Relaxed structures from a DFT study of these cases:
- the reaction Mo(CO)6 → Mo(CO)5* + CO on β-Si3N4(0001) with 6.0 OH and 6.0 NH per nm²
- Mo(CO)6 adsorbed on β-Si3N4(0001) with 6.0 OH and 6.0 NH per nm²

They can include metastable forms and reference structures, such as a clean host or a free molecule. Learned potentials proposed many of the starting structures, and made any amorphous part.

A slab (C5H36MoN60O14Si45), relaxed in r2SCAN+rVV10 with the first 60 atoms held:
161
Lattice="13.1581 0 0 -6.5791 11.3953 0 0 0 30" pbc="T T F"
H 10.907 0.976 6
H 6.859 1.361 6
H 1.971 1.461 6
H 4.328 4.775 6
H 0.28 5.159 6
H 8.55 5.26 6
H -2.251 8.573 6
H 6.859 8.958 6
H 1.971 9.058 6
H 4.546 1.866 6.36
H -0.657 2.727 6.36
H 9.268 3.005 6.359
H -2.033 5.664 6.36
H 5.922 6.525 6.36
H 2.69 6.803 6.359
H 4.546 9.463 6.36
H -0.657 10.323 6.36
H -3.89 10.602 6.359
N 8.772 0 7.197
Si 10.487 0.212 7.197
Si 7.731 1.378 7.197
Si 1.52 2.207 7.197
N -0.203 2.392 7.197
N 4.609 2.426 7.197
N 8.752 2.779 7.197
N 2.193 3.798 7.197
Si 3.908 4.011 7.197
Si 1.152 5.177 7.197
Si 8.099 6.006 7.197
N -1.97 6.225 7.197
N 6.376 6.19 7.197
N 2.173 6.577 7.197
N -4.386 7.597 7.197
Si -2.672 7.809 7.197
Si 7.731 8.975 7.197
Si 1.52 9.804 7.197
N -0.203 9.989 7.197
N 4.609 10.023 7.197
N -4.406 10.375 7.197
N 4.386 0 8.649
N 10.985 1.02 8.649
N 1.97 1.372 8.649
N 6.782 1.406 8.649
Si 5.059 1.591 8.649
Si -1.152 2.42 8.649
Si 9.251 3.586 8.649
N -2.193 3.798 8.649
N 4.406 4.818 8.649
N 0.203 5.205 8.649
N 8.549 5.171 8.649
Si -1.52 5.39 8.649
Si 5.427 6.218 8.649
Si 2.672 7.384 8.649
N 4.386 7.597 8.649
N -2.173 8.617 8.649
N 1.97 8.969 8.649
N 6.782 9.003 8.649
Si 5.059 9.188 8.649
Si -1.152 10.017 8.649
Si -3.908 11.183 8.649
Si 10.488 0.199 10.098
Si 7.739 1.389 10.096
Si 1.507 2.21 10.098
N -0.22 2.394 10.101
N 4.613 2.409 10.1
N 8.763 2.79 10.098
N 2.193 3.801 10.122
Si 3.915 3.997 10.098
Si 1.162 5.191 10.094
Si 8.086 6.009 10.097
N -1.967 6.204 10.103
N 6.36 6.198 10.099
N 2.189 6.589 10.1
N -4.384 7.598 10.118
Si -2.664 7.795 10.1
Si 7.741 8.989 10.098
Si 1.503 9.806 10.096
N -0.222 9.992 10.101
N 4.616 10.007 10.104
N -4.391 10.389 10.101
N 2.19 11.393 10.109
N 10.979 0.998 11.548
N 1.965 1.385 11.544
N 6.795 1.426 11.544
N 4.418 4.799 11.544
N 0.218 5.229 11.547
N 8.53 5.175 11.546
N 1.943 8.969 11.544
Si 5.078 1.589 11.566
Si -1.162 2.393 11.567
Si 9.241 3.599 11.564
Si -1.506 5.373 11.562
Si 5.418 6.21 11.564
Si 2.67 7.405 11.562
N -2.154 8.582 11.554
N 6.804 9.023 11.551
Si 5.085 9.194 11.573
Si -1.163 9.999 11.568
Si -3.911 11.203 11.566
N 10.964 3.789 11.665
N 4.39 7.605 11.67
N -2.19 11.394 11.667
N -0.145 2.392 12.941
Si 10.462 0.229 13.017
Si 7.726 1.353 13.009
Si 1.544 2.213 13.014
N 4.579 2.455 12.97
N 8.743 2.734 12.968
Si 3.904 4.029 13.015
Si 1.17 5.148 12.989
Si 8.12 6.013 13.013
N -1.995 6.225 12.992
N 6.419 6.219 12.967
N 2.183 6.528 12.964
Si -2.677 7.814 13.025
Si 7.742 8.95 13.015
Si 1.537 9.811 13.008
N -0.168 10.001 12.975
N 4.587 10.058 12.988
N -4.401 10.329 12.967
N -4.373 7.59 13.135
N 2.185 11.389 13.099
N 2.203 3.799 13.153
H 9.499 2.66 13.648
H -2.525 5.61 13.615
H 2.952 6.44 13.628
H 6.117 6.93 13.634
H 4.113 9.436 13.645
H -3.646 10.267 13.649
H -0.469 10.712 13.642
H 4.135 1.84 13.653
H -0.569 2.845 13.743
H -0.634 5.749 14.077
H 1.836 0.474 14.331
O 10.808 1.134 14.324
O 6.762 1.287 14.324
O 2.081 1.409 14.328
H 6.061 1.954 14.32
H 8.44 4.248 14.28
O 4.345 4.925 14.303
O 0.148 5.18 14.286
H 5.267 5.22 14.253
O 8.657 5.192 14.315
H 1.878 8.059 14.296
O -2.224 8.672 14.332
O 6.766 8.894 14.321
H -1.307 8.985 14.273
O 2.086 9.004 14.315
H 6.042 9.536 14.265
H 11.63 1.06 14.82
O -0.452 1.592 16.354
C -0.215 2.724 16.366
C 2.25 3.873 16.487
Mo 0.355 4.644 16.546
O 3.267 3.361 16.593
C -1.58 5.283 16.814
C 1.128 6.522 16.922
O -2.652 5.598 17.058
O 1.601 7.523 17.205
C 0.419 4.32 18.476
O 0.45 4.136 19.611

A slab (C5H36MoN60O14Si45), relaxed in r2SCAN+rVV10 with the first 60 atoms held:
161
Lattice="13.1581 0 0 -6.5791 11.3953 0 0 0 30" pbc="T T F"
H 10.907 0.976 6
H 6.859 1.361 6
H 1.971 1.461 6
H 4.328 4.775 6
H 0.28 5.159 6
H 8.55 5.26 6
H -2.251 8.573 6
H 6.859 8.958 6
H 1.971 9.058 6
H 4.546 1.866 6.36
H -0.657 2.727 6.36
H 9.268 3.005 6.359
H -2.033 5.664 6.36
H 5.922 6.525 6.36
H 2.69 6.803 6.359
H 4.546 9.463 6.36
H -0.657 10.323 6.36
H -3.89 10.602 6.359
N 8.772 0 7.197
Si 10.487 0.212 7.197
Si 7.731 1.378 7.197
Si 1.52 2.207 7.197
N -0.203 2.392 7.197
N 4.609 2.426 7.197
N 8.752 2.779 7.197
N 2.193 3.798 7.197
Si 3.908 4.011 7.197
Si 1.152 5.177 7.197
Si 8.099 6.006 7.197
N -1.97 6.225 7.197
N 6.376 6.19 7.197
N 2.173 6.577 7.197
N -4.386 7.597 7.197
Si -2.672 7.809 7.197
Si 7.731 8.975 7.197
Si 1.52 9.804 7.197
N -0.203 9.989 7.197
N 4.609 10.023 7.197
N -4.406 10.375 7.197
N 4.386 0 8.649
N 10.985 1.02 8.649
N 1.97 1.372 8.649
N 6.782 1.406 8.649
Si 5.059 1.591 8.649
Si -1.152 2.42 8.649
Si 9.251 3.586 8.649
N -2.193 3.798 8.649
N 4.406 4.818 8.649
N 0.203 5.205 8.649
N 8.549 5.171 8.649
Si -1.52 5.39 8.649
Si 5.427 6.218 8.649
Si 2.672 7.384 8.649
N 4.386 7.597 8.649
N -2.173 8.617 8.649
N 1.97 8.969 8.649
N 6.782 9.003 8.649
Si 5.059 9.188 8.649
Si -1.152 10.017 8.649
Si -3.908 11.183 8.649
Si 10.488 0.2 10.1
Si 7.737 1.388 10.097
Si 1.511 2.21 10.096
N -0.218 2.395 10.1
N 4.617 2.409 10.101
N 8.76 2.789 10.096
N 2.194 3.803 10.119
Si 3.916 3.997 10.1
Si 1.161 5.19 10.095
Si 8.083 6.009 10.097
N -1.967 6.204 10.102
N 6.358 6.197 10.1
N 2.187 6.59 10.099
N -4.385 7.598 10.117
Si -2.665 7.794 10.099
Si 7.741 8.988 10.098
Si 1.503 9.804 10.098
N -0.222 9.99 10.101
N 4.616 10.008 10.103
N -4.391 10.388 10.099
N 2.19 11.393 10.117
N 1.983 1.39 11.536
N 6.797 1.422 11.547
N 0.217 5.225 11.547
N 8.524 5.176 11.547
N 1.944 8.969 11.548
N 6.801 9.022 11.549
N 10.974 1.004 11.555
Si 5.076 1.585 11.567
Si -1.16 2.402 11.565
Si 9.238 3.602 11.557
N 4.419 4.793 11.551
Si -1.506 5.373 11.561
Si 5.416 6.205 11.566
Si 2.668 7.401 11.564
N -2.156 8.581 11.553
Si 5.082 9.187 11.568
Si -1.163 9.996 11.567
Si -3.909 11.203 11.562
N 10.957 3.792 11.653
N 4.388 7.6 11.666
N -2.188 11.39 11.665
N -0.141 2.393 12.922
Si 10.463 0.222 13.007
Si 7.725 1.355 13.012
Si 1.539 2.207 13.009
N 4.58 2.447 12.976
N 8.744 2.735 12.963
Si 3.902 4.021 13.022
Si 1.165 5.138 12.995
Si 8.115 6.014 13.014
N -1.999 6.226 12.989
N 6.414 6.216 12.971
N 2.183 6.519 12.961
Si -2.681 7.813 13.022
Si 7.739 8.951 13.014
Si 1.533 9.807 13.012
N -0.168 10.002 12.972
N 4.569 10.046 12.978
N -4.4 10.327 12.961
N -4.378 7.59 13.135
N 2.187 11.389 13.136
N 2.203 3.791 13.152
H 9.518 2.66 13.621
H -2.519 5.61 13.618
H 2.945 6.442 13.634
H 6.108 6.922 13.641
H 4.1 9.419 13.632
H -3.645 10.263 13.643
H -0.479 10.702 13.645
H 4.128 1.83 13.652
H -0.631 2.489 13.804
H -0.633 5.756 14.076
H 1.809 0.441 14.275
O 10.955 1.157 14.265
O 6.767 1.302 14.331
O 2.042 1.38 14.318
H 6.051 1.955 14.309
H 8.441 4.242 14.262
O 4.336 4.9 14.325
O 0.151 5.198 14.293
H 5.257 5.2 14.291
O 8.653 5.187 14.315
H 1.881 8.062 14.323
O -2.238 8.677 14.329
O 6.762 8.903 14.318
H -1.314 8.968 14.298
O 2.079 9.009 14.325
H 6.044 9.554 14.264
H 10.649 0.948 15.153
C 2.113 3.682 16.481
O 3.034 3.011 16.58
Mo 0.531 4.98 16.578
C 1.952 6.448 16.599
C -0.786 3.427 16.674
O 2.798 7.22 16.676
O 11.649 2.541 16.793
C -0.968 6.333 16.934
O -1.778 7.081 17.241
C 0.729 4.849 18.52
O 0.84 4.775 19.664
